Relaxed crystal structures

MgZn2AlN3 (R3m), relaxed in r2SCAN:
{"group": "R3m", "cell": {"a": 3.296, "c": 25.48}, "sites": [["Zn", "3a", 0, 0, 0.2933], ["Mg", "3a", 0, 0, 0.7025], ["Zn", "3a", 0, 0, 0.8827], ["Al", "3a", 0, 0, 0.136], ["N", "3a", 0, 0, -0.0025], ["N", "3a", 0, 0, 0.2122], ["N", "3a", 0, 0, 0.7837]]}

ZnIn6Al2SnN10 (P1), relaxed in r2SCAN:
{"group": "P1", "cell": {"a": 7.603, "b": 7.616, "c": 4.83, "alpha": 90.04, "beta": 90.02, "gamma": 90.25}, "sites": [["Al", "1a", 0, 0, 0], ["Al", "1a", 0.4935, 0.4935, 0.4946], ["Zn", "1a", 0.2031, 0.3947, -0.0011], ["Sn", "1a", 0.29, 0.1052, 0.497], ["In", "1a", 0.3925, 0.783, -0.0021], ["In", "1a", 0.5955, 0.2039, -0.0022], ["In", "1a", 0.7975, 0.596, -0.0023], ["In", "1a", 0.9006, 0.2944, 0.501], ["In", "1a", 0.1036, 0.6923, 0.495], ["In", "1a", 0.7051, 0.8927, 0.5014], ["N", "1a", 0.0964, 0.1829, 0.2229], ["N", "1a", 0.9117, 0.8147, 0.2221], ["N", "1a", 0.1846, 0.9143, 0.7634], ["N", "1a", 0.8138, 0.0867, 0.7796], ["N", "1a", 0.5866, 0.6765, 0.7216], ["N", "1a", 0.3991, 0.3095, 0.7218], ["N", "1a", 0.6819, 0.4057, 0.2773], ["N", "1a", 0.3124, 0.5753, 0.2634], ["N", "1a", 0.008, 0.4923, 0.7618], ["N", "1a", 0.4897, -0.0032, 0.2579]]}

ZnIn6Al2SnN10 (P1), relaxed in r2SCAN:
{"group": "P1", "cell": {"a": 5.932, "b": 9.034, "c": 5.522, "alpha": 90, "beta": 89.99, "gamma": 109.15}, "sites": [["Al", "1a", 0, 0, 0], ["Al", "1a", 0.1362, 0.5945, 0.5087], ["Zn", "1a", 0.5912, 0.1882, 0.0011], ["Sn", "1a", 0.9276, 0.196, 0.5064], ["In", "1a", 0.8131, 0.5989, 0.003], ["In", "1a", 0.3992, 0.801, 0.0027], ["In", "1a", 0.1971, 0.3898, 0], ["In", "1a", 0.3242, -0.0093, 0.5089], ["In", "1a", 0.7375, 0.7964, 0.5056], ["In", "1a", 0.5405, 0.3971, 0.5076], ["N", "1a", -0.0036, 0.0065, 0.3482], ["N", "1a", 0.8368, 0.5981, 0.3957], ["N", "1a", 0.6033, 0.1909, 0.3734], ["N", "1a", 0.3791, 0.7742, 0.3948], ["N", "1a", 0.1874, 0.4055, 0.3973], ["N", "1a", 0.3033, 0.0012, 0.8974], ["N", "1a", 0.1429, 0.5939, 0.8489], ["N", "1a", 0.9241, 0.176, 0.8812], ["N", "1a", 0.7575, 0.8164, 0.897], ["N", "1a", 0.5417, 0.3898, 0.8954]]}

ZnIn6Al2GeN10 (P1), relaxed in r2SCAN:
{"group": "P1", "cell": {"a": 5.889, "b": 8.936, "c": 5.454, "alpha": 90.05, "beta": 89.91, "gamma": 109.2}, "sites": [["Al", "1a", 0, 0, 0], ["Al", "1a", 0.1273, 0.5824, 0.4904], ["Zn", "1a", 0.5816, 0.1853, -0.0008], ["Ge", "1a", 0.1868, 0.3839, 0.992], ["In", "1a", 0.7983, 0.5888, 0.9955], ["In", "1a", 0.3883, 0.7879, 0.9955], ["In", "1a", 0.9238, 0.1955, 0.496], ["In", "1a", 0.3157, 0.9853, 0.499], ["In", "1a", 0.7315, 0.7921, 0.4955], ["In", "1a", 0.5192, 0.3895, 0.4932], ["N", "1a", 0.989, 0.9953, 0.3428], ["N", "1a", 0.8262, 0.5884, 0.3913], ["N", "1a", 0.5861, 0.1873, 0.3662], ["N", "1a", 0.3692, 0.7657, 0.3916], ["N", "1a", 0.1874, 0.4077, 0.3382], ["N", "1a", 0.3004, -0.0078, 0.8918], ["N", "1a", 0.1292, 0.561, 0.844], ["N", "1a", 0.9471, 0.1947, 0.8964], ["N", "1a", 0.7534, 0.8126, 0.8909], ["N", "1a", 0.4926, 0.3866, 0.891]]}

ZnIn5Al3SnN10 (P1), relaxed in r2SCAN:
{"group": "P1", "cell": {"a": 5.829, "b": 8.94, "c": 5.447, "alpha": 90.06, "beta": 89.99, "gamma": 109.09}, "sites": [["Al", "1a", 0, 0, 0], ["Al", "1a", 0.1462, 0.6061, 0.501], ["Al", "1a", 0.7439, 0.8025, 0.5], ["Zn", "1a", 0.5915, 0.1943, 0.003], ["Sn", "1a", 0.1964, 0.3943, 1.0006], ["In", "1a", 0.8165, 0.6159, 1.0026], ["In", "1a", 0.4164, 0.8083, 1.0016], ["In", "1a", 0.9225, 0.1909, 0.4994], ["In", "1a", 0.3201, 0.9911, 0.5017], ["In", "1a", 0.5483, 0.411, 0.5004], ["N", "1a", 0.9703, 0.98, 0.3479], ["N", "1a", 0.8424, 0.6261, 0.4029], ["N", "1a", 0.5867, 0.1992, 0.3721], ["N", "1a", 0.4178, 0.779, 0.4008], ["N", "1a", 0.1902, 0.417, 0.3814], ["N", "1a", 0.3083, 0.0038, 0.8966], ["N", "1a", 0.1457, 0.5939, 0.8501], ["N", "1a", 0.9352, 0.1867, 0.8985], ["N", "1a", 0.7642, 0.8246, 0.8486], ["N", "1a", 0.5382, 0.4019, 0.897]]}

ZnIn6Al2SnN10 (P21), relaxed in r2SCAN:
{"group": "P2_1", "cell": {"a": 5.924, "b": 5.522, "c": 17.082, "beta": 89.93}, "sites": [["In", "2a", 0.8299, -0.0013, 0.0041], ["Zn", "2a", 0.3283, -0.0015, 0.1034], ["Al", "2a", 0.829, -0.0037, 0.1986], ["In", "2a", 0.3275, -0.0012, 0.2955], ["In", "2a", 0.8437, -0.0012, 0.3995], ["In", "2a", 0.33, 0, 0.4997], ["Al", "2a", 0.8295, 0.0027, 0.6001], ["In", "2a", 0.3321, 0, 0.6994], ["In", "2a", 0.8429, 0.0035, 0.7994], ["Sn", "2a", 0.3401, 0.0013, 0.8994], ["N", "2a", 0.8201, 0.3906, -0.0001], ["N", "2a", 0.3366, 0.3703, 0.0999], ["N", "2a", 0.8208, 0.3436, 0.1962], ["N", "2a", 0.3194, 0.3906, 0.3085], ["N", "2a", 0.8673, 0.3916, 0.3995], ["N", "2a", 0.32, 0.3926, 0.4917], ["N", "2a", 0.8241, 0.3437, 0.6013], ["N", "2a", 0.3204, 0.3924, 0.7089], ["N", "2a", 0.8682, 0.3929, 0.8047], ["N", "2a", 0.3351, 0.3768, 0.8894]]}
